Relaxed surfaces of Ni2Sn5 (I4/mmm)

Miller indices refer to the conventional cell with roughly a = 4.4 Å, c = 31.1 Å. A slab's termination, or an adsorbate's site, needn't be the most stable one. Unless it was free, the lattice is the bulk crystal's, which may come from another functional.

A (001) slab (4 Ni and 10 Sn atoms), relaxed in RPBE:
14
Lattice="4.494 0 0 0 4.494 0 0 0 26.9988" pbc="T T F"
Sn 2.247 0 7.188
Sn 0 2.247 7.188
Ni 2.247 2.247 8.897
Sn 2.247 0 10.349
Sn 0 2.247 10.349
Ni 0 0 11.937
Sn 2.247 0 13.499
Sn 0 2.247 13.499
Ni 2.247 2.247 15.062
Sn 2.247 0 16.65
Sn 0 2.247 16.65
Ni 0 0 18.102
Sn 2.247 0 19.811
Sn 0 2.247 19.811

A (001) slab with OH added as an adsorbate (1 H, 8 Ni, 1 O and 20 Sn atoms), relaxed in RPBE with the first 18 atoms held:
30
Lattice="4.494 4.494 0 -4.494 4.494 0 0 0 26.9988" pbc="T T F"
Sn 0 2.247 5.938
Sn -2.247 4.494 5.938
Sn 2.247 4.494 5.938
Sn 0 6.741 5.938
Ni -2.247 2.247 7.647
Ni 2.247 2.247 7.647
Sn 0 2.247 9.099
Sn -2.247 4.494 9.099
Sn 2.247 4.494 9.099
Sn 0 6.741 9.099
Ni 0 0 10.687
Ni 0 4.494 10.687
Sn 0 2.247 12.249
Sn -2.247 4.494 12.249
Sn 2.247 4.494 12.249
Sn 0 6.741 12.249
Ni -2.247 2.247 13.812
Ni 2.247 2.247 13.812
Sn 0.027 2.244 15.382
Sn -2.271 4.478 15.413
Sn 2.218 4.507 15.405
Sn -0.029 6.735 15.448
Ni -0.048 4.438 16.924
Ni 4.444 4.539 16.896
Sn -0.854 2.267 18.478
Sn 2.136 4.063 18.481
Sn -2.394 4.957 18.505
Sn 0.223 6.745 18.578
O 0.103 2.284 20.333
H -0.444 1.837 21.002

A (001) slab with OH added as an adsorbate (1 H, 8 Ni, 1 O and 20 Sn atoms), relaxed in RPBE with the first 18 atoms held:
30
Lattice="4.494 4.494 0 -4.494 4.494 0 0 0 26.9988" pbc="T T F"
Sn 0 2.247 5.938
Sn -2.247 4.494 5.938
Sn 2.247 4.494 5.938
Sn 0 6.741 5.938
Ni -2.247 2.247 7.647
Ni 2.247 2.247 7.647
Sn 0 2.247 9.099
Sn -2.247 4.494 9.099
Sn 2.247 4.494 9.099
Sn 0 6.741 9.099
Ni 0 0 10.687
Ni 0 4.494 10.687
Sn 0 2.247 12.249
Sn -2.247 4.494 12.249
Sn 2.247 4.494 12.249
Sn 0 6.741 12.249
Ni -2.247 2.247 13.812
Ni 2.247 2.247 13.812
Sn -2.241 4.455 15.367
Sn 2.243 4.513 15.438
Sn -0.015 6.745 15.377
Sn 0.008 2.259 15.456
Ni -4.44 4.496 16.858
Ni -0.062 4.537 16.917
Sn -2.32 5.362 18.421
Sn 0.358 6.833 18.435
Sn 2.293 4.362 18.568
Sn -0.459 2.533 18.696
O -1.77 4.288 20.183
H -2.534 3.914 20.658

A (001) slab with OH added as an adsorbate (1 H, 8 Ni, 1 O and 20 Sn atoms), relaxed in RPBE with the first 18 atoms held:
30
Lattice="4.494 4.494 0 -4.494 4.494 0 0 0 26.9988" pbc="T T F"
Sn 0 2.247 5.938
Sn -2.247 4.494 5.938
Sn 2.247 4.494 5.938
Sn 0 6.741 5.938
Ni -2.247 2.247 7.647
Ni 2.247 2.247 7.647
Sn 0 2.247 9.099
Sn -2.247 4.494 9.099
Sn 2.247 4.494 9.099
Sn 0 6.741 9.099
Ni 0 0 10.687
Ni 0 4.494 10.687
Sn 0 2.247 12.249
Sn -2.247 4.494 12.249
Sn 2.247 4.494 12.249
Sn 0 6.741 12.249
Ni -2.247 2.247 13.812
Ni 2.247 2.247 13.812
Sn 0.022 2.247 15.392
Sn -2.271 4.48 15.405
Sn 2.223 4.508 15.405
Sn -0.025 6.741 15.45
Ni -0.044 4.457 16.916
Ni 4.45 4.531 16.916
Sn -0.78 2.247 18.546
Sn 2.158 4.067 18.47
Sn -2.336 4.921 18.47
Sn 0.274 6.741 18.597
O -0.306 2.247 20.549
H 0.652 2.247 20.715

A (001) slab (8 Ni and 20 Sn atoms), relaxed in RPBE with the first 18 atoms held:
28
Lattice="4.494 4.494 0 -4.494 4.494 0 0 0 26.9988" pbc="T T F"
Sn 0 2.247 5.938
Sn -2.247 4.494 5.938
Sn 2.247 4.494 5.938
Sn 0 6.741 5.938
Ni -2.247 2.247 7.647
Ni 2.247 2.247 7.647
Sn 0 2.247 9.099
Sn -2.247 4.494 9.099
Sn 2.247 4.494 9.099
Sn 0 6.741 9.099
Ni 0 0 10.687
Ni 0 4.494 10.687
Sn 0 2.247 12.249
Sn -2.247 4.494 12.249
Sn 2.247 4.494 12.249
Sn 0 6.741 12.249
Ni -2.247 2.247 13.812
Ni 2.247 2.247 13.812
Sn 0.009 2.247 15.397
Sn -2.247 4.485 15.399
Sn 2.247 4.503 15.399
Sn -0.009 6.741 15.397
Ni 0 0 16.85
Ni 0 4.493 16.85
Sn -0.353 2.246 18.501
Sn 2.252 4.139 18.506
Sn -2.242 4.848 18.506
Sn 0.359 6.74 18.501
